Relaxed surfaces of TiCuSe2 (R3m)

Miller indices refer to the conventional cell with roughly a = 3.7 Å, c = 19.4 Å. A slab's termination, or an adsorbate's site, needn't be the most stable one. Unless it was free, the lattice is the bulk crystal's, which may come from another functional.

A (10-14) slab (4 Cu, 8 Se and 4 Ti atoms, net moment 4 μB), relaxed in r2SCAN with the first 8 atoms held:
16
Lattice="3.7184 0 0 0 7.8088 0 0 0 24.0491" pbc="T T F"
Se 1.859 5.986 10.04
Ti 0 7.779 10.144
Se 1.859 1.902 10.158
Cu 1.859 4.042 11.32
Se 0 7.757 12.729
Ti 1.859 1.741 12.834
Se 0 3.673 12.848
Cu 0 5.812 14.009
Se 0 4.323 7.227
Se 0 0.016 7.433
Ti 1.859 6.01 7.648
Cu 0 2.26 8.446
Cu 1.859 7.353 14.625
Ti 0 3.424 15.272
Se 1.859 1.697 15.572
Se 1.859 5.258 15.751

A (10-14) slab (8 Cu, 16 Se and 8 Ti atoms, net moment 8 μB), relaxed in r2SCAN with the first 14 atoms held:
32
Lattice="7.4367 0 0 0 7.8088 0 0 0 25.4589" pbc="T T F"
Se 0 7.757 11.45
Se 3.718 7.757 11.45
Ti 1.859 1.741 11.554
Ti 5.578 1.741 11.554
Se 0 3.673 11.568
Se 3.718 3.673 11.568
Cu 0 5.812 12.729
Cu 3.718 5.812 12.729
Se 1.859 1.718 14.139
Se 5.578 1.718 14.139
Ti 0 3.512 14.244
Ti 3.718 3.512 14.244
Se 1.859 5.443 14.258
Se 5.578 5.443 14.258
Se 1.859 6.028 8.529
Se 5.578 6.028 8.529
Se 1.958 1.714 8.648
Se 5.479 1.714 8.648
Ti 3.718 7.634 9.047
Ti 0 7.716 9.026
Cu 0 2.727 9.423
Cu 2.158 3.995 9.694
Cu 5.279 3.995 9.694
Cu 1.753 7.626 15.568
Cu 5.683 7.626 15.568
Cu 3.718 1.306 16.035
Ti 1.739 5.179 16.672
Ti 5.697 5.179 16.672
Se 0 3.373 16.856
Se 3.718 3.513 16.935
Se 0 7.032 17.16
Se 3.718 6.998 17.157

A (11-20) slab (6 Cu, 12 Se and 6 Ti atoms, net moment 5.9 μB), relaxed in r2SCAN:
24
Lattice="6.4404 0 0 2.1468 6.5224 0 0 0 23.9959" pbc="T T F"
Se 1.974 1.269 7.101
Se 6.644 5.16 7.151
Cu 6.956 2.946 7.869
Ti 8.561 6.515 7.934
Cu 2.871 2.625 8.931
Ti 5.522 6.408 9.087
Se 5.246 1.767 9.207
Se 3.293 4.937 9.354
Se 2.101 1.525 11.014
Ti 8.44 6.514 10.994
Cu 6.418 2.724 11.146
Se 6.365 5.065 11.094
Cu 3.198 2.724 12.85
Se 3.145 5.065 12.902
Se 5.321 1.525 12.982
Ti 5.22 6.514 13.002
Se 6.514 4.937 14.642
Se 2.026 1.767 14.789
Ti 2.302 6.408 14.909
Cu 6.091 2.625 15.065
Cu 3.735 2.946 16.127
Ti 5.341 6.515 16.062
Se 3.424 5.16 16.845
Se 5.194 1.269 16.895

A (10-11) slab (4 Cu, 8 Se and 4 Ti atoms, net moment 4 μB), relaxed in r2SCAN with the first 8 atoms held:
16
Lattice="3.7184 0 0 -1.8592 6.6102 0 0 0 25.856" pbc="T T F"
Se 1.859 5.503 10.527
Cu 1.859 3.206 10.905
Ti 1.859 0.488 11.353
Se 0 2.247 12.151
Se 0 6.026 13.705
Cu 0 3.729 14.083
Ti 0 1.011 14.53
Se 1.859 2.77 15.329
Se 0 5.274 7.148
Cu 0 3.204 8.224
Ti 1.859 6.539 8.323
Se 1.859 1.794 8.853
Se 1.859 6.442 16.945
Ti 1.859 1.539 17.443
Cu 1.859 4.16 17.472
Se 0 2.966 18.59

A (10-17) slab (5 Cu, 10 Se and 5 Ti atoms, net moment 5 μB), relaxed in r2SCAN with the first 6 atoms held:
20
Lattice="3.7184 0 0 -1.8592 9.9499 0 0 0 24.037" pbc="T T F"
Se 1.859 8.395 10.354
Se 1.859 4.495 11.572
Ti 0 2.631 12.081
Cu 1.859 6.869 12.112
Se 1.859 0.877 12.465
Se 0 6.926 13.683
Se 0 9.346 7.205
Cu 1.859 1.656 7.89
Se 0 5.989 8.041
Ti 1.859 7.731 8.039
Se 0 2.107 9.35
Ti 1.859 0.137 9.903
Cu 0 4.541 9.926
Ti 1.859 5.092 14.317
Cu 0 9.301 14.322
Cu 0 0.994 14.381
Se 0 3.339 14.627
Ti 0 7.294 16.101
Se 1.859 9.257 16.07
Se 1.859 5.75 16.829
